Relaxed crystal structures

HfAgSn2 (P4/mmm), relaxed in r2SCAN:
{"group": "P4/mmm", "cell": {"a": 3.093, "c": 9.877}, "sites": [["Hf", "1a", 0, 0, 0], ["Ag", "1d", 0.5, 0.5, 0.5], ["Sn", "2h", 0.5, 0.5, 0.2258]]}

HfAgSn2 (P4/nmm), relaxed in r2SCAN:
{"group": "P4/nmm", "origin": 2, "cell": {"a": 4.167, "c": 9.797}, "sites": [["Hf", "2c", 0.25, 0.25, 0.2339], ["Ag", "2b", 0.75, 0.25, 0.5], ["Sn", "2a", 0.75, 0.25, 0], ["Sn", "2c", 0.25, 0.25, 0.6994]]}

HfAgSn2 (I-4m2), relaxed in r2SCAN:
{"group": "I-4m2", "cell": {"a": 4.12, "c": 9.978}, "sites": [["Hf", "2a", 0, 0, 0], ["Sn", "2b", 0, 0, 0.5], ["Ag", "2c", 0, 0.5, 0.25], ["Sn", "2d", 0, 0.5, 0.75]]}

HfAgSn2 (C2), relaxed in r2SCAN:
{"group": "C2", "cell": {"a": 5.562, "b": 9.651, "c": 63.165, "beta": 89.98}, "sites": [["Ag", "2a", 0, 0.3333, 0], ["Ag", "2a", 0, 0.8333, 0], ["Ag", "4c", 0.25, 0.5825, -0.0006], ["Ag", "4c", -0.0023, 0.1663, 0.0386], ["Ag", "4c", 0.5025, 0.1664, 0.0385], ["Ag", "4c", 0.2502, 0.4186, 0.0386], ["Ag", "4c", 0.7496, 0.4171, 0.0402], ["Ag", "4c", 0.0016, 0.0003, 0.0798], ["Ag", "4c", 0.5019, 0.0004, 0.079], ["Ag", "4c", 0.2516, 0.2504, 0.0752], ["Ag", "4c", 0.7516, 0.2497, 0.0789], ["Hf", "4c", 0.2512, 0.2485, 0.12], ["Sn", "4c", 0.25, 0.5827, 0.1182], ["Sn", "4c", 0.2525, 0.9149, 0.1182], ["Hf", "4c", 0.7512, 0.2485, 0.1585], ["Sn", "4c", 0.751, 0.582, 0.1591], ["Sn", "4c", 0.7515, 0.9151, 0.159], ["Hf", "4c", 0.0011, -0.0015, 0.1989], ["Sn", "4c", 0.0012, 0.33, 0.199], ["Sn", "4c", 0.0013, 0.6669, 0.199], ["Hf", "4c", 0.251, 0.2484, 0.2392], ["Sn", "4c", 0.2521, 0.5818, 0.2392], ["Sn", "4c", 0.2499, 0.9151, 0.2392], ["Hf", "4c", 0.7508, 0.2484, 0.2792], ["Sn", "4c", 0.7491, 0.5824, 0.2793], ["Sn", "4c", 0.7525, 0.9144, 0.2793], ["Hf", "4c", 0.0006, -0.0016, 0.3195], ["Sn", "4c", 0.0005, 0.3309, 0.3194], ["Sn", "4c", 0.0007, 0.666, 0.3194], ["Hf", "4c", 0.2505, 0.2484, 0.3595], ["Sn", "4c", 0.2519, 0.5823, 0.3596], ["Sn", "4c", 0.2491, 0.9145, 0.3596], ["Hf", "4c", 0.7504, 0.2484, 0.3997], ["Sn", "4c", 0.7489, 0.5823, 0.3997], ["Sn", "4c", 0.7519, 0.9146, 0.3997], ["Hf", "4c", 0.0003, -0.0016, 0.4398], ["Sn", "4c", 0.0003, 0.3308, 0.4398], ["Sn", "4c", 0.0003, 0.666, 0.4398], ["Hf", "4c", 0.2501, 0.2483, 0.48], ["Sn", "4c", 0.2516, 0.5822, 0.4799], ["Sn", "4c", 0.2487, 0.9145, 0.4799]]}

HfAgSn2 (C2), relaxed in r2SCAN:
{"group": "C2", "cell": {"a": 5.676, "b": 9.656, "c": 61.96, "beta": 90.07}, "sites": [["Ag", "2a", 0, 0.3333, 0], ["Ag", "2a", 0, 0.8333, 0], ["Ag", "4c", 0.2493, 0.5836, -0.0002], ["Ag", "4c", -0.0013, 0.1649, 0.0389], ["Ag", "4c", 0.5007, 0.1641, 0.04], ["Ag", "4c", 0.2474, 0.4136, 0.0388], ["Ag", "4c", 0.7521, 0.4132, 0.0392], ["Ag", "4c", -0.0022, -0.0054, 0.0761], ["Ag", "4c", 0.4981, -0.0052, 0.0797], ["Ag", "4c", 0.2468, 0.245, 0.0787], ["Ag", "4c", 0.7481, 0.2446, 0.0801], ["Hf", "4c", -0.0057, -0.004, 0.1216], ["Sn", "4c", -0.0025, 0.3285, 0.1188], ["Sn", "4c", -0.0067, 0.6632, 0.1188], ["Hf", "4c", 0.2453, 0.2459, 0.1595], ["Sn", "4c", 0.2413, 0.578, 0.1602], ["Sn", "4c", 0.2492, 0.9139, 0.1601], ["Hf", "4c", 0.4958, -0.0041, 0.2003], ["Sn", "4c", 0.4949, 0.3268, 0.1999], ["Sn", "4c", 0.4968, 0.665, 0.1999], ["Hf", "4c", 0.7463, 0.2459, 0.2398], ["Sn", "4c", 0.7455, 0.5764, 0.2399], ["Sn", "4c", 0.7472, 0.9154, 0.2399], ["Hf", "4c", -0.0031, -0.0041, 0.2797], ["Sn", "4c", -0.0036, 0.3264, 0.2796], ["Sn", "4c", -0.0026, 0.6653, 0.2796], ["Hf", "4c", 0.2475, 0.2459, 0.3194], ["Sn", "4c", 0.2473, 0.5764, 0.3195], ["Sn", "4c", 0.2476, 0.9154, 0.3195], ["Hf", "4c", 0.498, -0.0041, 0.3593], ["Sn", "4c", 0.4972, 0.3266, 0.3593], ["Sn", "4c", 0.4988, 0.6652, 0.3593], ["Hf", "4c", 0.7486, 0.246, 0.3988], ["Sn", "4c", 0.7489, 0.5767, 0.3992], ["Sn", "4c", 0.7483, 0.9152, 0.3992], ["Hf", "4c", -0.0009, -0.0041, 0.4391], ["Sn", "4c", -0.0038, 0.3268, 0.4392], ["Sn", "4c", 0.002, 0.6651, 0.4392], ["Hf", "4c", 0.2497, 0.246, 0.4792], ["Sn", "4c", 0.2508, 0.5795, 0.4797], ["Sn", "4c", 0.2486, 0.9124, 0.4797]]}

HfAgSn2 (Pmma), relaxed in r2SCAN:
{"group": "Pmma", "cell": {"a": 4.19, "b": 4.131, "c": 98.682}, "sites": [["Ag", "2f", 0.25, 0.5, 0.0102], ["Ag", "2e", 0.75, 0, 0.0101], ["Ag", "2e", 0.25, 0, 0.0305], ["Ag", "2f", 0.75, 0.5, 0.0305], ["Ag", "2f", 0.25, 0.5, 0.0508], ["Ag", "2e", 0.75, 0, 0.0508], ["Ag", "2e", 0.25, 0, 0.0713], ["Ag", "2f", 0.75, 0.5, 0.0711], ["Ag", "2f", 0.25, 0.5, 0.0917], ["Ag", "2e", 0.75, 0, 0.0915], ["Sn", "2f", 0.75, 0.5, 0.1114], ["Hf", "2e", 0.25, 0, 0.1181], ["Sn", "2f", 0.25, 0.5, 0.1412], ["Sn", "2e", 0.75, 0, 0.1412], ["Hf", "2f", 0.75, 0.5, 0.1648], ["Sn", "2e", 0.25, 0, 0.1703], ["Sn", "2e", 0.75, 0, 0.1916], ["Hf", "2f", 0.25, 0.5, 0.1978], ["Sn", "2e", 0.25, 0, 0.221], ["Sn", "2f", 0.75, 0.5, 0.221], ["Hf", "2e", 0.75, 0, 0.2444], ["Sn", "2f", 0.25, 0.5, 0.2503], ["Sn", "2f", 0.75, 0.5, 0.2715], ["Hf", "2e", 0.25, 0, 0.2775], ["Sn", "2f", 0.25, 0.5, 0.3008], ["Sn", "2e", 0.75, 0, 0.3008], ["Hf", "2f", 0.75, 0.5, 0.3241], ["Sn", "2e", 0.25, 0, 0.33], ["Sn", "2e", 0.75, 0, 0.3512], ["Hf", "2f", 0.25, 0.5, 0.3572], ["Sn", "2e", 0.25, 0, 0.3805], ["Sn", "2f", 0.75, 0.5, 0.3805], ["Hf", "2e", 0.75, 0, 0.4038], ["Sn", "2f", 0.25, 0.5, 0.4097], ["Sn", "2f", 0.75, 0.5, 0.4309], ["Hf", "2e", 0.25, 0, 0.4369], ["Sn", "2f", 0.25, 0.5, 0.4602], ["Sn", "2e", 0.75, 0, 0.4602], ["Hf", "2f", 0.75, 0.5, 0.4834], ["Sn", "2e", 0.25, 0, 0.4894]]}

HfAgSn2 (I4/mmm), relaxed in r2SCAN:
{"group": "I4/mmm", "cell": {"a": 4.14, "c": 20.034}, "sites": [["Hf", "4e", 0, 0, 0.1178], ["Ag", "4d", 0, 0.5, 0.25], ["Sn", "4c", 0, 0.5, 0], ["Sn", "4e", 0, 0, 0.348]]}

HfAgSn2 (C2), no spin, relaxed in r2SCAN:
{"group": "C2", "cell": {"a": 5.644, "b": 9.63, "c": 37.531, "beta": 90.03}, "sites": [["Ag", "2a", 0, 0.1689, 0], ["Ag", "2a", 0, 0.6667, 0], ["Ag", "4c", 0.2452, 0.4162, -0.0007], ["Ag", "4c", -0.0034, -0.0018, 0.0615], ["Ag", "4c", 0.4978, -0.0015, 0.0681], ["Ag", "4c", 0.248, 0.2483, 0.066], ["Ag", "4c", 0.7479, 0.2484, 0.0676], ["Hf", "4c", -0.0008, -0.0014, 0.137], ["Sn", "4c", -0.0004, 0.3306, 0.1325], ["Sn", "4c", -0.0026, 0.6667, 0.1325], ["Hf", "4c", 0.2491, 0.2487, 0.2002], ["Sn", "4c", 0.2451, 0.5809, 0.201], ["Sn", "4c", 0.2531, 0.9164, 0.201], ["Hf", "4c", 0.4993, -0.0012, 0.2675], ["Sn", "4c", 0.498, 0.3304, 0.2669], ["Sn", "4c", 0.5006, 0.6671, 0.2669], ["Hf", "4c", 0.7496, 0.2487, 0.3325], ["Sn", "4c", 0.749, 0.5799, 0.3331], ["Sn", "4c", 0.7501, 0.9176, 0.3331], ["Hf", "4c", -0.0002, -0.0012, 0.3992], ["Sn", "4c", -0.0032, 0.3298, 0.3993], ["Sn", "4c", 0.0028, 0.6677, 0.3993], ["Hf", "4c", 0.2499, 0.2487, 0.4657], ["Sn", "4c", 0.2504, 0.5821, 0.4663], ["Sn", "4c", 0.2494, 0.9153, 0.4664]]}

HfAgSn2 (I4/mmm), relaxed in r2SCAN:
{"group": "I4/mmm", "cell": {"a": 4.302, "c": 9.208}, "sites": [["Hf", "2a", 0, 0, 0], ["Ag", "2b", 0, 0, 0.5], ["Sn", "4d", 0, 0.5, 0.25]]}
